Relaxed structures: I4/mmm Ba3In2O6(001) on Fm-3m PbTe(100)

5 cells of Ba3In2O6(001) on 4 of PbTe(100), with [120] along [011]; the film is strained by −1.8% and −1.8% in the plane and +1.5% along its normal. The learned potential PET-MAD placed the film on the substrate, for up to three pairs of terminations. DFT then relaxed up to 6 Å on each side of the interface, with the rest of the substrate held and the rest of the film rigid, and the same atoms of each slab alone.

The interface (45 Ba, 30 In, 90 O, 28 Pb and 28 Te atoms), relaxed in r2SCAN+rVV10:
221
Lattice="9.2034 0 0 0 9.2034 0 0 0 67.2" pbc="T T F"
Te 2.296 2.303 7.09
Te 6.898 2.303 7.09
Te 2.296 6.905 7.09
Te 6.898 6.905 7.09
Pb 4.596 0.011 7.24
Pb 9.198 0.011 7.24
Pb 4.596 4.613 7.24
Pb 9.198 4.613 7.24
Pb 2.304 2.302 10.212
Pb 6.905 2.302 10.212
Pb 2.304 6.903 10.212
Pb 6.905 6.903 10.212
Te 0 4.597 10.311
Te 4.601 4.597 10.311
Te 0 9.199 10.311
Te 4.601 9.199 10.311
Pb 0 0 13.604
Pb 4.602 0 13.604
Te 2.301 2.301 13.604
Te 6.902 2.301 13.604
Pb 0 4.602 13.604
Pb 4.602 4.602 13.604
Te 2.301 6.902 13.604
Te 6.902 6.902 13.604
Te 0 0 16.858
Te 4.602 0 16.858
Pb 2.301 2.301 16.858
Pb 6.902 2.301 16.858
Te 0 4.602 16.858
Te 4.602 4.602 16.858
Pb 2.301 6.902 16.858
Pb 6.902 6.902 16.858
Pb 0 0 20.112
Pb 4.602 0 20.112
Te 2.301 2.301 20.112
Te 6.902 2.301 20.112
Pb 0 4.602 20.112
Pb 4.602 4.602 20.112
Te 2.301 6.902 20.112
Te 6.902 6.902 20.112
Pb 2.284 2.357 23.298
Pb 6.911 2.372 23.415
Te 0.001 4.591 23.417
Te 4.581 4.582 23.415
Pb 2.294 6.819 23.367
Te 4.608 9.197 23.355
Te 9.185 9.182 23.367
Pb 6.87 6.795 23.48
Pb 0.006 9.141 26.343
Pb 4.676 9.185 26.345
Te 2.301 2.237 26.439
Te 6.905 2.269 26.644
Te 6.851 6.863 26.624
Te 2.306 6.964 26.574
Pb 0.021 4.183 27.037
Pb 4.335 4.769 26.976
O 0.059 3.726 29.416
O 4.016 5.017 29.395
O 5.279 1.257 29.648
O 1.592 9.094 29.646
Ba 8.218 0.65 29.837
Ba 2.825 2.356 29.834
O 7.536 7.22 29.787
Ba 4.738 7.945 29.837
Ba 6.588 4.407 29.902
Ba 0.924 6.408 29.851
In 0.078 3.475 31.542
In 3.756 5.206 31.511
In 5.511 1.541 31.672
O 7.396 2.522 31.735
O 2.844 7.091 31.727
In 1.852 8.984 31.687
In 7.442 7.13 31.826
O 1.915 4.373 31.964
O 5.567 6.16 32.03
O 0.923 1.657 32.086
O 4.66 3.403 32.118
O 3.667 0.639 32.249
O 8.332 5.24 32.179
O 6.486 8.964 32.235
O 0.096 8.021 32.314
Ba 8.336 0.706 33.923
Ba 2.791 2.522 33.909
Ba 6.481 4.323 33.905
Ba 1.008 6.155 33.914
Ba 4.625 8.001 33.911
O 3.729 0.658 35.737
O 0.966 1.58 35.737
O 7.411 2.499 35.737
O 4.647 3.42 35.737
O 1.889 4.34 35.737
O 8.329 5.261 35.737
O 5.57 6.18 35.737
O 2.807 7.102 35.737
O 0.048 8.021 35.737
O 6.488 8.943 35.737
In 5.569 1.58 36.158
In 0.047 3.421 36.158
In 3.728 5.261 36.158
In 7.41 7.102 36.158
In 1.888 8.943 36.158
Ba 8.33 0.66 37.923
Ba 2.808 2.501 37.923
Ba 6.49 4.341 37.923
Ba 0.968 6.182 37.923
Ba 4.649 8.023 37.923
O 5.568 1.58 38.255
O 0.045 3.42 38.255
O 3.727 5.261 38.255
O 7.408 7.102 38.255
O 1.886 8.942 38.255
O 8.329 0.658 40.5
O 2.807 2.499 40.5
O 6.489 4.34 40.5
O 0.967 6.18 40.5
O 4.648 8.021 40.5
Ba 5.57 1.58 40.831
Ba 0.048 3.421 40.831
Ba 3.729 5.261 40.831
Ba 7.41 7.102 40.831
Ba 1.888 8.943 40.831
In 8.329 0.659 42.596
In 2.807 2.5 42.596
In 6.489 4.341 42.596
In 0.967 6.181 42.596
In 4.648 8.022 42.596
O 3.728 0.659 43.017
O 0.968 1.579 43.017
O 7.409 2.5 43.017
O 4.649 3.419 43.017
O 1.887 4.34 43.017
O 8.33 5.26 43.017
O 5.568 6.181 43.017
O 2.808 7.101 43.017
O 0.046 8.022 43.017
O 6.49 8.941 43.017
Ba 5.569 1.579 44.844
Ba 0.046 3.42 44.844
Ba 3.728 5.261 44.844
Ba 7.409 7.101 44.844
Ba 1.887 8.942 44.844
O 3.727 0.659 46.673
O 0.968 1.579 46.673
O 7.408 2.5 46.673
O 4.65 3.419 46.673
O 1.886 4.341 46.673
O 8.331 5.26 46.673
O 5.568 6.181 46.673
O 2.809 7.101 46.673
O 0.046 8.022 46.673
O 6.49 8.941 46.673
In 8.33 0.66 47.094
In 2.808 2.5 47.094
In 6.489 4.341 47.094
In 0.967 6.182 47.094
In 4.649 8.022 47.094
Ba 5.569 1.581 48.859
Ba 0.047 3.421 48.859
Ba 3.729 5.262 48.859
Ba 7.41 7.102 48.859
Ba 1.888 8.943 48.859
O 8.329 0.659 49.191
O 2.807 2.5 49.191
O 6.488 4.341 49.191
O 0.966 6.181 49.191
O 4.647 8.022 49.191
O 5.568 1.579 51.436
O 0.046 3.419 51.436
O 3.728 5.26 51.436
O 7.409 7.101 51.436
O 1.887 8.941 51.436
Ba 8.331 0.66 51.767
Ba 2.809 2.501 51.767
Ba 6.49 4.341 51.767
Ba 0.968 6.182 51.767
Ba 4.649 8.023 51.767
In 5.569 1.58 53.532
In 0.046 3.42 53.532
In 3.728 5.261 53.532
In 7.409 7.102 53.532
In 1.887 8.942 53.532
O 3.729 0.658 53.953
O 0.967 1.579 53.953
O 7.41 2.499 53.953
O 4.648 3.42 53.953
O 1.888 4.34 53.953
O 8.329 5.261 53.953
O 5.569 6.181 53.953
O 2.807 7.101 53.953
O 0.047 8.021 53.953
O 6.489 8.942 53.953
Ba 8.329 0.658 55.786
Ba 2.807 2.498 55.786
Ba 6.488 4.339 55.786
Ba 0.966 6.18 55.786
Ba 4.647 8.02 55.786
O 3.729 0.659 57.617
O 0.965 1.579 57.613
O 7.411 2.499 57.617
O 4.647 3.419 57.613
O 1.889 4.34 57.617
O 8.328 5.26 57.613
O 5.57 6.181 57.617
O 2.806 7.101 57.613
O 0.048 8.021 57.617
O 6.487 8.941 57.613
In 5.57 1.58 58.04
In 0.048 3.421 58.04
In 3.729 5.261 58.04
In 7.411 7.102 58.04
In 1.889 8.943 58.04
Ba 8.334 0.657 59.804
Ba 2.812 2.497 59.804
Ba 6.493 4.338 59.804
Ba 0.971 6.179 59.804
Ba 4.652 8.019 59.804
O 5.567 1.582 60.112
O 0.045 3.422 60.112
O 3.727 5.263 60.112
O 7.408 7.104 60.112
O 1.886 8.944 60.112

The strained slab of I4/mmm Ba3In2O6(001) alone (45 Ba, 30 In and 90 O atoms), relaxed in r2SCAN+rVV10:
165
Lattice="9.2034 0 0 0 9.2034 0 0 0 44.8" pbc="T T F"
O 5.566 1.572 7.133
O 0.044 3.413 7.133
O 3.725 5.254 7.133
O 7.406 7.094 7.133
O 1.884 8.935 7.133
Ba 8.329 0.653 7.44
Ba 2.807 2.494 7.44
Ba 6.489 4.335 7.44
Ba 0.967 6.175 7.44
Ba 4.648 8.016 7.44
In 5.567 1.574 9.205
In 0.045 3.415 9.205
In 3.727 5.255 9.205
In 7.408 7.096 9.205
In 1.886 8.937 9.205
O 3.727 0.651 9.629
O 0.964 1.573 9.631
O 7.408 2.492 9.629
O 4.645 3.413 9.631
O 1.887 4.333 9.629
O 8.326 5.254 9.631
O 5.568 6.173 9.629
O 2.804 7.095 9.631
O 0.046 8.014 9.629
O 6.486 8.935 9.631
Ba 8.327 0.653 11.459
Ba 2.805 2.493 11.459
Ba 6.486 4.334 11.459
Ba 0.964 6.175 11.459
Ba 4.645 8.015 11.459
O 3.726 0.652 13.292
O 0.963 1.574 13.292
O 7.407 2.493 13.292
O 4.644 3.414 13.292
O 1.885 4.333 13.292
O 8.325 5.255 13.292
O 5.567 6.174 13.292
O 2.803 7.096 13.292
O 0.045 8.015 13.292
O 6.485 8.936 13.292
In 5.566 1.574 13.713
In 0.044 3.414 13.713
In 3.725 5.255 13.713
In 7.406 7.096 13.713
In 1.885 8.937 13.713
Ba 8.327 0.654 15.478
Ba 2.805 2.495 15.478
Ba 6.487 4.335 15.478
Ba 0.965 6.176 15.478
Ba 4.646 8.017 15.478
O 5.564 1.573 15.81
O 0.042 3.414 15.81
O 3.724 5.255 15.81
O 7.405 7.095 15.81
O 1.883 8.936 15.81
O 8.326 0.652 18.055
O 2.804 2.493 18.055
O 6.486 4.333 18.055
O 0.964 6.174 18.055
O 4.645 8.015 18.055
Ba 5.567 1.574 18.386
Ba 0.045 3.415 18.386
Ba 3.726 5.255 18.386
Ba 7.407 7.096 18.386
Ba 1.885 8.937 18.386
In 8.326 0.653 20.151
In 2.804 2.494 20.151
In 6.486 4.335 20.151
In 0.964 6.175 20.151
In 4.645 8.016 20.151
O 3.724 0.653 20.573
O 0.964 1.573 20.573
O 7.406 2.494 20.573
O 4.646 3.413 20.573
O 1.884 4.334 20.573
O 8.327 5.254 20.573
O 5.565 6.175 20.573
O 2.805 7.095 20.573
O 0.043 8.016 20.573
O 6.486 8.935 20.573
Ba 5.565 1.573 22.399
Ba 0.043 3.414 22.399
Ba 3.725 5.255 22.399
Ba 7.406 7.095 22.399
Ba 1.884 8.936 22.399
O 3.724 0.653 24.228
O 0.965 1.572 24.228
O 7.405 2.494 24.228
O 4.646 3.413 24.228
O 1.883 4.335 24.228
O 8.328 5.254 24.228
O 5.564 6.175 24.228
O 2.806 7.094 24.228
O 0.042 8.016 24.228
O 6.487 8.935 24.228
In 8.327 0.653 24.649
In 2.805 2.494 24.649
In 6.486 4.335 24.649
In 0.964 6.176 24.649
In 4.645 8.016 24.649
Ba 5.566 1.574 26.414
Ba 0.044 3.415 26.414
Ba 3.726 5.256 26.414
Ba 7.407 7.096 26.414
Ba 1.885 8.937 26.414
O 8.325 0.653 26.746
O 2.803 2.494 26.746
O 6.485 4.335 26.746
O 0.963 6.175 26.746
O 4.644 8.016 26.746
O 5.565 1.572 28.991
O 0.043 3.413 28.991
O 3.724 5.254 28.991
O 7.406 7.094 28.991
O 1.884 8.935 28.991
Ba 8.328 0.654 29.322
Ba 2.806 2.494 29.322
Ba 6.487 4.335 29.322
Ba 0.965 6.176 29.322
Ba 4.646 8.016 29.322
In 5.565 1.573 31.087
In 0.043 3.414 31.087
In 3.725 5.255 31.087
In 7.406 7.095 31.087
In 1.884 8.936 31.087
O 3.725 0.652 31.508
O 0.964 1.573 31.508
O 7.407 2.493 31.508
O 4.645 3.414 31.508
O 1.885 4.334 31.508
O 8.326 5.255 31.508
O 5.566 6.174 31.508
O 2.804 7.095 31.508
O 0.044 8.015 31.508
O 6.485 8.936 31.508
Ba 8.326 0.651 33.34
Ba 2.804 2.492 33.34
Ba 6.485 4.333 33.34
Ba 0.963 6.173 33.34
Ba 4.644 8.014 33.34
O 3.726 0.652 35.172
O 0.962 1.573 35.168
O 7.407 2.493 35.172
O 4.643 3.413 35.168
O 1.885 4.334 35.172
O 8.325 5.254 35.168
O 5.567 6.175 35.172
O 2.803 7.095 35.168
O 0.045 8.015 35.172
O 6.484 8.935 35.168
In 5.567 1.574 35.595
In 0.045 3.415 35.595
In 3.726 5.255 35.595
In 7.408 7.096 35.595
In 1.886 8.937 35.595
Ba 8.331 0.65 37.359
Ba 2.809 2.491 37.359
Ba 6.49 4.332 37.359
Ba 0.968 6.172 37.359
Ba 4.649 8.013 37.359
O 5.564 1.575 37.667
O 0.042 3.416 37.667
O 3.724 5.257 37.667
O 7.405 7.098 37.667
O 1.883 8.938 37.667
